Relaxed structures: amorphous SiO2/HfO2 with an oxide layer of 50% Li and 50% Tm

Each slab has the added oxide between SiO2 below and HfO2 above. Learned potentials melted, quenched and relaxed it. DFT then relaxed only its middle, for up to 12 steps.

A slab (Hf24Li4O104Si24Tm4), relaxed in r2SCAN:
160
Lattice="10.5 0 0 0 10.5 0 0 0 29" pbc="T T F"
O 2.317 4.683 5.488
O 4.77 3.497 5.681
O 10.159 4.002 5.651
O 4.715 6.122 5.759
O 7.372 3.883 6.04
Si 3.841 4.795 6.08
O 1.594 2.268 6.262
Si 1.159 3.825 6.277
O 6.919 7.622 6.292
O 6.469 1.469 6.514
O 2.811 0.039 6.634
Si 6.066 3.047 6.565
Si 8.874 3.632 6.602
O 8.157 9.908 6.635
Si 5.41 7.195 6.769
O 4.389 8.449 6.837
O 8.982 2.022 6.896
O 9.612 7.793 7.049
Si 7.846 0.887 7.191
Si 8.081 8.376 7.176
Si 2.26 1.358 7.411
Si 3.17 9.232 7.528
O 3.602 4.779 7.68
O 1.856 8.238 7.694
O 1.033 4.197 7.863
O 8.996 4.578 7.925
O 5.712 3.369 8.136
O 3.384 2.216 8.223
Si 0.318 7.854 8.17
O 5.585 6.609 8.284
O 1.217 0.791 8.513
Si 4.162 3.597 8.622
O 7.567 8.204 8.736
O 7.768 0.681 8.777
Si 10.361 4.846 8.777
O 0.245 6.421 8.943
O 3.718 9.927 8.904
O 10.392 9.069 9.146
Si 6.513 7.186 9.47
Si 0.332 0.078 9.608
Li 3.598 0.999 9.746
O 9.847 1.369 9.656
Si 8.321 1.286 10.144
Li 5.236 10.007 10.067
O 4.032 3.735 10.214
O 7.105 5.857 10.193
O 10.28 4.27 10.275
O 8.012 2.839 10.464
O 5.239 1.412 10.638
O 5.765 8.077 10.625
O 0.707 0.081 11.207
Si 4.853 2.791 11.34
Si 9.194 3.616 11.256
O 8.549 0.441 11.548
Si 6.85 5.185 11.665
O 6.031 3.824 11.816
O 8.443 4.823 12.098
O 3.737 7.187 12.092
Si 10.066 0.803 12.174
O 9.974 2.541 12.222
Si 5.288 7.652 12.182
O 3.897 2.516 12.617
O 6.195 6.335 12.557
O 1.269 6.729 12.918
O 5.416 8.848 13.203
Tm 9.766 6.508 13.448
Si 2.797 6.75 13.36
O 10.495 0.554 13.67
O 3.433 5.399 13.997
O 8.087 7.693 13.957
Si 3.455 2.052 14.112
O 3.34 0.453 14.24
Li 1.538 10.089 14.301
O 2.104 2.877 14.539
Tm 10.272 2.639 14.574
O 9.782 4.76 14.58
O 3.023 7.878 14.588
Tm 4.587 9.438 14.993
O 8.419 1.733 15.325
O 4.468 2.685 15.256
O 10.14 7.286 15.457
O 6.794 9.903 15.614
Hf 3.228 4.434 15.689
Hf 8.267 8.018 15.794
O 1.511 9.222 15.953
Si 8.015 0.411 16.087
O 1.854 6.096 16.085
Si 2.245 7.75 16.214
O 0.346 3.424 16.392
Hf 10.251 5.476 16.431
O 9.231 9.851 16.435
O 4.962 4.755 16.75
O 8.322 6.201 16.804
O 3.698 8.071 17.009
Tm 5.693 2.558 17.121
O 6.494 7.861 17.18
O 4.642 0.518 17.387
O 7.329 0.836 17.571
O 7.265 3.962 17.654
O 2.563 4.074 17.65
O 1.727 1.021 17.793
Hf 6.415 5.868 17.769
Hf 0.77 9.712 17.802
O 1.406 7.761 17.882
Hf 5.937 9.577 18.07
Hf 0.895 2.976 18.219
O 10.198 4.761 18.451
O 4.562 2.619 18.947
O 9.716 2.224 18.965
O 4.67 6.174 18.987
Hf 3.378 0.826 19.101
Hf 3.146 7.71 19.11
O 9.768 9.681 19.09
Hf 8.452 4.033 19.248
Hf 8.472 0.694 19.346
Hf 3.613 4.443 19.307
O 4.465 9.386 19.348
O 7.343 5.752 19.586
O 2.017 9.585 19.561
O 7.109 9.681 19.667
O 7.323 2.407 19.817
O 2.163 2.573 19.785
O 2.226 5.961 19.767
Li 9.699 7.982 19.947
O 3.264 0.738 21.357
O 8.516 0.731 21.365
O 3.262 4.24 21.361
O 8.513 4.237 21.364
O 3.258 7.747 21.359
O 8.51 7.736 21.363
O 0.739 0.739 21.552
O 5.99 0.738 21.558
O 0.737 4.24 21.553
O 5.99 4.238 21.558
O 0.734 7.741 21.553
O 5.985 7.738 21.555
Hf 1.855 2.489 21.842
Hf 1.851 5.992 21.844
Hf 7.102 5.99 21.849
Hf 1.854 9.49 21.841
Hf 7.103 9.488 21.848
Hf 7.105 2.487 21.851
Hf 4.517 0.737 22.943
Hf 9.772 0.735 22.944
Hf 4.518 4.237 22.945
Hf 9.77 4.237 22.946
Hf 4.515 7.74 22.944
Hf 9.768 7.738 22.945
O 3.226 2.491 23.314
O 8.479 2.49 23.32
O 3.222 5.994 23.314
O 8.476 5.99 23.319
O 3.225 9.494 23.315
O 8.476 9.487 23.321
O 0.419 2.487 23.366
O 5.666 2.487 23.371
O 0.416 5.989 23.368
O 5.663 5.989 23.371
O 0.418 9.489 23.368
O 5.665 9.486 23.371

A slab (Hf24Li4O104Si24Tm4), relaxed in r2SCAN:
160
Lattice="10.5 0 0 0 10.5 0 0 0 28" pbc="T T F"
O 1.498 8.148 5.05
O 4.139 8.991 5.179
O 9.318 9.075 5.152
O 6.758 9.815 5.419
O 3.448 6.298 5.47
Si 2.994 7.885 5.653
Si 0.307 8.926 5.841
O 0.81 10.486 5.944
Si 5.265 9.789 6.106
Si 8.231 9.89 6.078
O 5.073 0.924 6.28
O 8.931 0.849 6.469
O 4.364 3.748 6.51
O 0.397 2.699 6.722
Si 3.603 5.219 6.73
Si 0.012 1.104 6.832
Si 4.455 2.186 7.117
O 2.082 4.79 7.161
O 2.952 1.601 7.315
O 2.825 8.132 7.26
O 10.45 8.149 7.259
O 5.263 8.869 7.483
O 8.076 9.159 7.511
Si 1.056 3.74 7.831
O 4.382 6.175 7.838
O 8.307 6.559 7.93
Si 4.171 7.804 8.119
Si 9.045 8.014 8.089
O 0.596 0.721 8.331
O 5.297 2.321 8.516
Si 2.056 1.378 8.649
O 6.665 4.502 8.631
O 10.365 4.466 8.637
O 1.765 2.921 9.02
Si 7.407 5.861 9.137
Si 6.115 3.272 9.54
O 3.715 7.931 9.629
O 9.726 8.18 9.618
O 2.771 0.718 9.916
O 6.451 6.97 9.898
Si 9.979 4.87 10.187
O 5.815 9.549 10.191
Li 4.016 9.864 10.22
O 7.201 2.326 10.279
O 8.463 5.416 10.259
O 5.065 4.012 10.481
O 0.453 6.066 10.61
Li 9.104 2.121 10.728
Si 0.217 7.638 10.875
Si 6.086 8.168 10.967
Si 3.309 7.227 11.089
O 1.843 7.993 11.223
O 9.995 3.694 11.284
O 3.291 5.65 11.337
Tm 6.54 0.607 11.431
O 2.77 3.064 11.401
Si 2.884 1.448 11.474
Si 3.96 4.155 11.65
O 4.466 1.102 11.754
O 4.682 7.82 11.83
O 7.313 8.661 11.938
O 9.881 8.054 12.169
O 1.74 0.8 12.336
O 9.307 1.71 12.592
Si 9.557 3.289 12.896
O 4.663 3.822 13.028
Si 8.532 8.316 13.056
O 6.542 0.62 13.461
O 8.385 4.116 13.586
Li 3.026 8.899 13.563
O 0.448 3.494 13.767
Tm 0.308 0.486 13.931
O 8.851 9.678 13.898
Tm 4.888 1.907 13.996
O 8.027 7.136 13.953
O 3.756 0.053 14.176
O 3.134 7.109 14.351
O 1.283 9.107 14.369
O 0.619 6.103 14.608
O 2.648 4.46 14.915
Si 1.002 4.578 14.859
Tm 7.283 5.436 14.932
Hf 7.669 0.437 15.115
O 5.202 5.479 15.194
Si 3.648 5.81 15.19
O 9.263 1.529 15.406
O 6.4 1.977 15.542
Si 3.068 0.322 15.581
O 1.621 1.104 15.613
Hf 1.498 7.671 15.639
O 3.898 1.673 16.145
O 0.518 3.954 16.369
O 3.254 9.542 16.582
O 3.092 6.341 16.67
O 7.509 9.565 16.683
O 7.428 4.089 16.788
O 7.559 6.719 16.798
O 0.197 9.2 16.872
O 0.134 6.709 16.974
Hf 9.163 2.789 17.074
Hf 2.147 2.618 17.189
Hf 5.658 2.665 17.316
Li 5.891 7.656 17.305
O 3.904 3.759 17.358
Hf 9.083 7.91 17.392
O 7.743 1.643 17.857
O 0.122 1.72 17.875
O 5.346 0.968 18.333
O 2.433 1.053 18.388
Hf 7.315 5.346 18.476
Hf 3.675 5.447 18.511
O 5.5 6.276 18.48
Hf 3.809 10.065 18.506
Hf 0.564 10.351 18.457
Hf 7.145 10.39 18.529
Hf 0.396 5.462 18.581
O 1.877 3.872 18.837
O 9.192 3.988 18.805
O 9.039 6.598 18.928
O 5.603 9.025 18.886
O 9.065 9.402 18.912
O 5.931 3.76 18.994
O 2.031 6.418 19.035
O 2.091 9.119 19.03
O 0.355 5.029 20.616
O 3.854 5.025 20.619
O 7.336 5.028 20.62
O 0.353 10.28 20.621
O 3.838 10.272 20.615
O 7.358 10.274 20.62
O 0.348 2.506 20.818
O 3.847 2.496 20.802
O 7.343 2.502 20.808
O 3.851 7.748 20.81
O 0.353 7.752 20.808
O 7.355 7.752 20.818
Hf 2.101 3.619 21.099
Hf 5.593 3.621 21.103
Hf 9.096 3.617 21.101
Hf 2.102 8.87 21.101
Hf 5.601 8.863 21.099
Hf 9.105 8.871 21.107
Hf 0.349 1.033 22.204
Hf 3.845 1.032 22.196
Hf 7.346 1.035 22.199
Hf 0.353 6.285 22.198
Hf 3.85 6.282 22.203
Hf 7.349 6.281 22.205
O 2.103 2.184 22.627
O 5.593 2.182 22.627
O 9.091 2.182 22.626
O 2.103 4.992 22.57
O 5.595 4.989 22.581
O 9.098 4.992 22.567
O 2.1 7.434 22.629
O 5.6 7.431 22.63
O 9.105 7.432 22.63
O 2.097 10.241 22.576
O 5.596 10.241 22.563
O 9.103 10.243 22.578

A slab (Hf24Li4O104Si24Tm4), relaxed in r2SCAN:
160
Lattice="10.5 0 0 0 10.5 0 0 0 28" pbc="T T F"
O 9.98 6.447 5.022
O 8.835 9.25 5.043
O 8.344 1.584 5.449
O 1.002 4.284 5.368
Si 9.176 7.733 5.66
O 4.013 0.08 5.823
O 3.7 4.014 5.785
O 8.813 4.104 5.763
O 5.351 8.254 5.816
O 2.123 1.965 5.889
Si 10.143 5.045 5.862
O 7.734 7.048 5.853
Si 8.335 0.041 5.971
O 6.27 3.27 6.034
Si 2.203 3.553 6.194
O 1.362 9.98 6.247
Si 7.845 2.907 6.285
O 6.756 10.362 6.311
O 5.545 5.747 6.404
Si 5.262 9.753 6.44
Si 2.582 0.539 6.476
Si 6.294 7.138 6.533
Si 5.084 4.227 6.602
O 10.095 8.07 6.957
O 9.394 0.018 7.227
Si 0.196 9.522 7.312
O 10.331 5.324 7.465
O 1.98 3.914 7.782
O 7.871 2.614 7.9
O 4.989 9.603 8.027
O 2.798 0.661 8.075
O 6.611 7.559 8.081
O 4.756 4.007 8.171
Si 0.583 4.335 8.511
O 10.26 2.956 8.684
O 0.914 9.46 8.761
Si 5.852 8.664 8.994
Si 8.788 2.606 9.236
Si 1.983 0.076 9.375
O 5.68 1.819 9.737
Si 4.968 3.323 9.651
O 6.777 9.768 9.777
O 8.833 1.145 9.882
O 1.497 1.47 10.088
O 1.152 4.391 10.053
O 4.84 8.057 10.06
O 3.512 3.164 10.304
O 8.36 3.644 10.44
O 2.731 9.625 10.433
Si 6.091 0.514 10.619
Si 1.937 2.987 10.573
O 5.844 4.302 10.586
O 7.734 6.255 10.792
Li 8.083 7.986 10.948
Si 7.316 4.797 11.1
Si 4.035 8.983 11.158
Si 8.804 0.503 11.381
O 9.07 9.459 11.382
O 4.88 10.377 11.469
O 7.168 0.875 11.823
O 1.666 2.972 12.142
O 9.595 1.409 12.433
Li 9.164 3.305 12.389
O 3.963 8.028 12.394
Li 10.298 8.84 12.501
O 7.426 4.428 12.768
O 1.518 8.597 13.185
Si 1.346 3.631 13.586
O 10.272 3.762 13.791
O 2.397 4.869 13.797
O 6.855 6.801 13.827
Tm 2.854 7.028 13.779
Tm 6.6 0.803 14.145
Si 6.966 5.2 14.175
O 6.333 9.312 14.34
O 9.911 9.484 14.306
Tm 10.294 1.18 14.404
Si 0.922 9.016 14.638
O 1.817 2.505 14.685
O 5.554 4.66 14.731
Si 6.14 7.844 14.824
Tm 3.772 3.527 15.103
O 4.607 7.352 15.12
O 8.33 1.41 15.158
O 4.991 1.686 15.174
O 1.498 10.409 15.312
O 8.056 5.219 15.407
O 1.423 7.607 15.393
Li 9.626 4.125 15.456
O 6.695 7.536 16.477
O 3.128 5.283 16.676
O 10.223 2.597 16.796
O 10.31 5.298 16.853
O 6.689 10.484 16.875
O 10.141 0.14 17.044
O 3.253 2.609 16.989
Hf 8.583 6.448 17.034
O 10.065 7.812 17.041
O 3.35 0.103 17.06
Hf 1.541 1.077 17.084
O 6.727 2.567 17.066
Hf 4.698 6.603 17.071
Hf 5.034 1.232 17.218
Hf 8.412 1.23 17.212
Hf 1.368 6.631 17.248
O 3.142 7.776 17.276
O 5.115 4.975 18.241
Hf 10.283 3.82 18.39
O 8.311 4.994 18.366
Hf 3.184 3.916 18.472
Hf 6.719 9.106 18.456
Hf 10.142 9.193 18.506
Hf 6.715 3.773 18.569
Hf 3.268 9.262 18.57
O 1.498 5.026 18.68
O 1.466 10.259 18.658
O 5.104 7.68 18.831
O 8.288 7.672 18.834
O 5.061 10.259 18.82
O 8.372 10.257 18.768
O 1.45 2.483 18.854
O 8.536 2.498 18.928
O 4.926 2.498 18.962
O 1.3 7.737 18.967
O 3.189 3.605 20.589
O 6.693 3.609 20.592
O 10.19 3.606 20.586
O 3.204 8.859 20.597
O 6.699 8.86 20.602
O 10.195 8.855 20.599
O 3.195 1.083 20.787
O 6.695 1.086 20.793
O 10.195 1.082 20.78
O 3.195 6.335 20.784
O 6.695 6.336 20.791
O 10.195 6.335 20.785
Hf 1.444 2.2 21.071
Hf 4.944 2.201 21.078
Hf 8.446 2.201 21.074
Hf 1.446 7.451 21.079
Hf 4.947 7.452 21.083
Hf 8.447 7.455 21.084
Hf 3.191 4.865 22.171
Hf 6.693 4.866 22.175
Hf 10.193 4.864 22.169
Hf 3.196 10.117 22.178
Hf 6.697 10.118 22.183
Hf 10.197 10.119 22.176
O 1.442 3.575 22.539
O 4.942 3.575 22.545
O 8.444 3.577 22.543
O 1.449 8.826 22.548
O 1.443 0.768 22.602
O 4.943 0.768 22.607
O 8.45 0.769 22.604
O 1.444 6.015 22.6
O 4.941 6.015 22.606
O 8.446 6.016 22.604
O 4.947 8.828 22.553
O 8.447 8.828 22.556

A slab (Hf24Li4O104Si24Tm4), relaxed in r2SCAN:
160
Lattice="10.5 0 0 0 10.5 0 0 0 28" pbc="T T F"
O 6.786 10.088 5.109
O 1.712 0.873 5.237
O 9.535 0.22 5.314
O 4.285 0.281 5.302
O 4.627 8.132 5.368
O 4.343 5.45 5.616
O 7.779 2.079 5.668
O 3.583 2.873 5.661
O 2.183 6.984 5.684
Si 5.308 9.598 5.72
Si 8.001 0.454 5.847
Si 3.167 1.306 5.87
Si 0.483 0.132 6.049
O 9.868 6.897 5.993
Si 3.774 6.914 6.08
O 8.024 4.979 6.26
O 0.832 9.074 6.322
Si 4.42 4.039 6.444
Si 0.841 7.464 6.471
Si 7.532 3.424 6.592
O 5.934 3.531 6.65
Si 8.569 6.41 6.883
O 7.524 7.674 7.125
O 5.565 9.463 7.317
O 7.997 10.326 7.376
O 0.487 0.898 7.496
O 3.092 1.121 7.475
O 3.866 6.94 7.724
O 8.294 2.97 7.944
Si 7.041 9.083 7.878
O 3.903 4.361 7.958
O 1.005 6.893 7.995
Si 1.804 0.98 8.44
O 9.058 6.115 8.393
Si 3.947 5.738 8.831
Si 10.495 6.202 9.106
Si 8.886 3.548 9.395
O 7.288 9.103 9.429
O 2.096 10.2 9.441
O 10.357 4.519 9.515
O 2.124 2.043 9.685
O 5.26 5.51 9.778
O 2.657 5.704 9.817
Li 1.809 3.937 10.04
O 7.632 4.24 10.144
O 9.207 2.168 10.165
O 10.491 7.321 10.33
O 7.304 6.771 10.356
O 9.756 10.166 10.477
O 4.385 0.533 10.589
Si 2.734 0.699 10.619
Si 6.605 5.377 10.667
Si 7.191 8.275 10.811
Si 8.829 0.898 11.098
Li 2.091 6.758 11.214
Si 10.006 8.694 11.174
O 7.119 0.681 11.272
O 5.808 8.847 11.416
Si 5.583 10.466 11.532
O 8.5 8.464 11.729
O 2.12 0.674 12.041
O 6.455 5.315 12.268
O 0.641 8.832 12.329
O 9.201 1.181 12.63
O 5.287 0.291 13.067
O 1.854 6.695 13.085
O 0.69 3.192 13.215
Tm 0.763 1.054 13.634
Tm 7.199 1.163 13.682
O 6.057 3.151 13.674
Si 0.785 7.815 13.653
Si 6.23 4.752 13.795
O 9.717 7.542 13.982
O 4.718 5.247 14.243
O 7.653 9.648 14.171
O 4.267 8.318 14.444
Hf 3.301 6.641 14.632
O 3.041 1.149 14.677
Si 0.829 3.764 14.692
Si 8.951 8.908 14.776
O 10.197 9.956 14.778
Tm 4.1 3.032 15.009
O 2.339 4.479 14.954
O 7.227 5.177 14.999
O 1.623 8.095 15.032
Hf 4.407 10.236 15.022
Li 9.027 6.063 15.075
O 5.792 1.254 15.353
O 10.402 4.819 15.468
O 0.731 2.296 15.566
O 8.433 7.976 16.034
O 3.172 6.691 16.712
O 5.369 3.361 16.773
O 5.473 9.844 16.84
O 2.987 10.147 16.779
O 7.942 3.035 16.883
O 2.809 2.974 17.008
O 7.999 10.437 16.963
Hf 6.764 4.822 17.123
Tm 1.485 5.076 17.14
O 5.999 6.715 17.066
Hf 1.642 8.333 17.117
Hf 1.599 1.272 17.155
Hf 6.67 1.466 17.178
Hf 6.952 8.502 17.312
O 0.484 6.93 17.581
O 0.498 9.867 17.594
O 10.444 1.634 18.238
Hf 4.092 3.234 18.521
Hf 9.214 3.233 18.528
O 0.16 4.442 18.544
Hf 4.363 6.649 18.519
Hf 4.178 10.067 18.522
Hf 9.279 10.36 18.507
O 5.223 1.407 18.555
O 5.361 4.88 18.692
O 7.981 4.921 18.758
Li 9.782 6.207 18.85
O 2.702 1.298 18.935
O 2.881 4.987 18.908
O 2.791 8.401 18.859
O 5.364 8.416 18.871
O 8.15 8.622 18.897
O 7.957 1.444 19.002
O 3.931 3.18 20.609
O 9.182 3.176 20.605
O 3.932 6.679 20.607
O 9.181 6.675 20.605
O 3.931 10.178 20.608
O 9.18 10.175 20.606
O 1.403 3.176 20.804
O 6.653 3.176 20.802
O 1.403 6.678 20.802
O 6.652 6.676 20.801
O 1.403 10.178 20.803
O 6.652 10.176 20.801
Hf 2.515 1.428 21.092
Hf 7.765 1.426 21.087
Hf 2.516 4.929 21.091
Hf 7.766 4.926 21.088
Hf 2.517 8.428 21.09
Hf 7.765 8.427 21.088
Hf 5.18 3.176 22.193
Hf 10.428 3.176 22.191
Hf 5.179 6.675 22.191
Hf 10.428 6.675 22.191
Hf 5.179 10.175 22.192
Hf 10.43 10.175 22.192
O 1.074 1.426 22.615
O 3.882 1.429 22.566
O 6.324 1.426 22.614
O 9.131 1.429 22.563
O 1.072 4.926 22.613
O 3.882 4.933 22.567
O 6.324 4.925 22.613
O 9.132 4.928 22.564
O 1.074 8.427 22.615
O 3.882 8.429 22.567
O 6.325 8.425 22.611
O 9.132 8.427 22.563

A slab (Hf24Li4O104Si24Tm4), relaxed in r2SCAN:
160
Lattice="10.5 0 0 0 10.5 0 0 0 28" pbc="T T F"
O 10.209 9.089 5.215
O 7.659 10.104 5.205
O 9.969 1.146 5.302
O 5.818 1.536 5.32
O 5.078 9.391 5.28
O 4.571 6.675 5.396
O 2.568 8.235 5.415
O 1.618 2.688 5.565
Si 9.177 10.267 5.735
Si 6.171 0 5.781
O 4.926 4.071 5.766
O 2.42 5.132 5.806
Si 4.148 8.184 5.869
Si 1.2 8.951 5.929
O 1.77 10.483 5.941
O 7.561 3.459 5.954
Si 0.911 1.338 6.071
Si 6.017 2.934 6.159
Si 4.015 5.354 6.184
Si 1.333 4.062 6.4
O 10.188 4.301 6.407
Si 8.727 3.839 7.044
O 0.701 8.116 7.233
O 6.209 0.022 7.411
O 9.097 10.41 7.375
O 4.386 8.223 7.492
O 0.667 1.459 7.671
O 5.759 2.565 7.73
O 4.184 5.686 7.793
O 1.819 3.884 7.921
O 8.077 5.046 7.905
O 8.884 2.545 8.017
Si 9.695 1.157 8.261
Si 5.887 1.155 8.521
Si 4.749 7.035 8.552
O 1.634 6.305 8.834
O 6.361 6.863 8.762
Si 0.97 7.788 8.768
Si 2.326 4.91 9.024
Si 7.252 5.511 9.229
O 4.579 0.85 9.388
O 2.004 8.819 9.435
O 10.021 7.77 9.46
O 7.12 1.292 9.626
O 9.942 0.603 9.731
O 4.134 7.444 10.016
O 8.591 5.71 10.125
O 6.172 4.813 10.163
O 2.851 4.451 10.383
Si 9.128 7.115 10.683
Si 3.044 8.536 10.651
Li 4.804 3.91 10.931
Si 4.402 0.819 11.047
O 3.616 9.897 11.218
Si 9.988 0.155 11.281
Si 7.273 1.206 11.274
O 7.87 7.807 11.34
O 3.821 2.213 11.512
O 0.073 9.186 11.597
O 5.864 0.591 11.735
O 8.448 0.202 11.764
O 10.332 6.659 11.772
O 2.271 7.779 11.878
O 0.495 1.119 12.032
O 7.685 2.613 11.988
Tm 6.288 6.413 12.042
Si 0.715 7.939 12.378
Tm 2.622 3.739 12.523
O 4.475 5.139 12.616
O 7.76 5.132 12.801
O 0.351 3.451 12.872
Si 7.599 3.604 13.296
Si 0.501 1.924 13.46
Tm 10.158 5.301 13.624
O 1.897 5.492 13.611
O 5.499 7.637 13.615
O 2.09 2.005 13.885
O 0.406 7.858 13.924
O 4.085 0.093 14
O 6.206 3.183 14.029
Hf 3.663 6.398 14.066
O 8.684 3.638 14.53
Li 8.477 0.182 14.636
O 10.116 1.212 14.565
O 3.334 8.197 14.823
O 6.585 0.606 14.888
Hf 5.147 9.242 14.877
Si 6.075 2.079 15.233
O 9.143 6.119 15.332
Hf 2.995 0.917 15.405
O 4.504 2.199 15.701
O 8.585 9.105 15.747
Hf 10.131 7.866 15.818
O 3.804 5.844 15.905
Li 4.048 4.085 16.247
Hf 8.096 4.675 16.325
Li 10.394 1.341 16.442
O 1.083 9.216 16.511
O 6.841 2.785 16.551
O 0.997 6.438 16.617
O 3.744 9.91 16.645
O 1.814 2.074 16.654
O 6.608 5.871 16.667
Tm 2.778 7.677 16.84
O 6.116 9.209 16.778
Hf 7.984 9.289 17.651
O 9.356 4.764 17.776
O 9.436 0.146 17.895
O 9.559 7.923 17.922
O 4.184 3.687 18.046
O 4.345 7.715 18.33
Hf 2.524 2.51 18.401
Hf 5.784 2.54 18.402
Hf 0.339 5.896 18.402
Hf 5.755 6.246 18.388
Hf 0.522 9.586 18.425
Hf 4.957 9.764 18.363
O 4.201 1.183 18.544
O 6.692 0.493 18.719
O 1.635 0.687 18.945
O 1.575 4.318 18.867
O 6.66 4.316 18.917
O 1.527 7.751 18.893
O 6.944 7.783 18.886
O 0.298 2.508 20.536
O 5.549 2.51 20.54
O 0.303 6.011 20.538
O 5.552 6.008 20.539
O 0.301 9.512 20.539
O 5.551 9.511 20.54
O 2.826 2.51 20.738
O 8.077 2.508 20.735
O 2.83 6.008 20.736
O 8.079 6.009 20.733
O 2.829 9.51 20.736
O 8.078 9.509 20.742
Hf 1.716 0.758 21.021
Hf 6.966 0.759 21.025
Hf 1.716 4.259 21.023
Hf 6.965 4.259 21.022
Hf 1.718 7.759 21.022
Hf 6.967 7.758 21.024
Hf 4.301 2.509 22.127
Hf 9.553 2.508 22.123
Hf 4.304 6.007 22.126
Hf 9.552 6.008 22.124
Hf 4.303 9.509 22.125
Hf 9.556 9.508 22.127
O 0.351 0.76 22.495
O 3.158 0.759 22.549
O 5.599 0.76 22.498
O 0.348 4.258 22.493
O 5.599 4.258 22.496
O 8.408 4.259 22.546
O 0.35 7.76 22.494
O 3.159 7.76 22.548
O 5.6 7.757 22.496
O 8.41 0.761 22.551
O 3.157 4.259 22.551
O 8.409 7.756 22.55

A slab (Hf24Li4O104Si24Tm4), relaxed in r2SCAN:
160
Lattice="10.5 0 0 0 10.5 0 0 0 29" pbc="T T F"
O 7.376 3.233 5.315
O 6.539 0.26 5.723
Si 7.037 1.801 6.1
O 9.09 5.178 6.215
O 6.461 5.6 6.269
Si 7.638 4.477 6.356
O 8.537 1.467 6.628
O 4.227 7.091 6.729
O 10.352 9.984 6.684
O 5.668 2.308 6.84
O 6.605 8.215 6.787
O 0.634 2.072 6.908
O 10.481 7.232 6.943
Si 6.073 9.755 6.939
Si 5.798 6.813 7.098
O 4.453 9.65 7.076
Si 9.944 0.983 7.214
O 2.06 8.692 7.21
O 3.15 3.108 7.305
O 0.946 4.693 7.317
Si 10.15 5.696 7.34
Si 3.575 8.362 7.546
Si 0.469 8.68 7.46
Si 1.544 3.213 7.646
O 7.687 3.846 7.854
Si 4.573 2.698 7.966
O 6.627 10.364 8.355
O 5.784 6.479 8.705
O 9.738 0.863 8.815
O 9.519 5.755 8.834
O 4.537 1.378 8.922
O 5.279 3.87 8.88
O 0.088 8.867 9.042
O 3.736 7.984 9.135
O 1.504 2.949 9.234
Si 6.876 3.673 9.238
Si 5.978 0.838 9.487
O 7.007 2.104 9.645
Si 10.399 10.299 9.823
Si 4.859 7.114 9.936
O 1.351 0.404 10.211
O 7.58 4.617 10.344
Si 8.93 5.556 10.313
Si 1.779 1.949 10.514
O 5.97 7.886 10.812
O 8.521 7.004 10.894
O 5.536 0.408 10.985
O 3.977 6.259 11.009
O 3.248 1.902 11.146
O 9.441 10.08 11.068
O 10.093 4.962 11.239
O 0.751 2.559 11.595
Si 7.21 7.465 11.787
Si 4.613 1.433 11.916
Li 0.492 7.672 11.933
O 2.081 4.819 11.98
Si 0.645 4.083 12.126
O 5.406 2.751 12.335
Si 3.025 6.089 12.35
O 7.672 8.834 12.502
Si 9.045 9.703 12.599
O 6.822 6.322 12.825
O 2.091 7.306 12.88
O 4.16 0.513 13.186
O 10.306 8.891 13.204
O 8.678 0.595 13.372
Tm 6.01 4.437 13.366
O 0.121 3.985 13.608
O 4.056 5.656 13.565
Tm 1.271 8.484 14.735
Li 6.386 8.493 14.733
Si 3.992 0.29 14.766
O 7.405 3.519 14.762
Si 8.161 0.341 14.916
Tm 9.403 3.317 15.057
O 8.021 9.288 15.12
O 2.403 10.433 15.196
O 6.746 1.037 15.261
O 4.8 9.492 15.293
O 5.203 4.195 15.423
O 4.241 1.701 15.608
Hf 3.928 5.702 15.598
O 9.335 1.194 15.756
O 2.367 4.452 15.811
O 2.841 7.427 15.882
O 10.098 5.227 15.953
O 5.508 7.082 16.138
Hf 6.193 2.629 16.183
O 10.426 7.943 16.391
Si 0.945 4.562 16.505
Li 8.802 8.934 16.597
Tm 2.388 1.605 16.795
O 0.538 2.966 16.792
Hf 4.066 8.588 17.014
O 3.995 0.073 17.618
O 7.852 2.735 17.629
O 4.506 5.336 17.707
O 8.07 5.369 17.729
Hf 9.786 6.7 17.739
O 0.878 0.364 17.761
Hf 9.557 1.351 17.847
O 8.24 10.403 17.754
O 1.034 5.377 17.931
Hf 6.298 6.511 17.875
O 7.932 7.79 18.011
O 5.251 2.508 18.484
O 2.584 8.394 18.523
O 5.285 8.041 18.61
O 2.639 2.912 18.723
Hf 8.178 4.063 19.218
Hf 4.314 4.177 19.244
O 10.1 8.163 19.182
Hf 1.162 9.501 19.241
Hf 4.63 0.766 19.269
O 9.877 2.82 19.288
Hf 8.189 9.314 19.34
Hf 1.06 4.012 19.43
O 6.274 5.104 19.701
O 9.726 0.132 19.832
O 9.748 5.303 19.802
O 6.37 10.499 19.847
O 2.769 0.239 19.946
O 2.729 5.219 19.946
Li 4.001 7.993 19.942
O 1.031 4.048 21.485
O 4.525 4.048 21.484
O 8.028 4.053 21.479
O 1.026 9.299 21.482
O 4.534 9.3 21.48
O 8.025 9.301 21.483
O 1.027 1.324 21.682
O 4.531 1.324 21.676
O 8.029 1.329 21.667
O 1.031 6.573 21.678
O 4.528 6.575 21.674
O 8.028 6.576 21.675
Hf 2.778 0.211 21.965
Hf 6.28 0.208 21.965
Hf 9.776 0.211 21.966
Hf 2.779 5.459 21.97
Hf 6.277 5.46 21.965
Hf 9.778 5.462 21.965
Hf 1.028 2.797 23.069
Hf 4.53 2.793 23.067
Hf 8.028 2.795 23.061
Hf 1.028 8.045 23.065
Hf 4.53 8.045 23.065
Hf 8.027 8.045 23.066
O 2.778 4.087 23.444
O 6.277 4.086 23.435
O 9.777 4.088 23.437
O 2.779 9.338 23.434
O 6.278 9.337 23.441
O 9.773 9.338 23.438
O 2.78 1.646 23.493
O 6.283 1.644 23.49
O 9.773 1.647 23.492
O 2.78 6.897 23.493
O 6.277 6.894 23.492
O 9.778 6.897 23.491
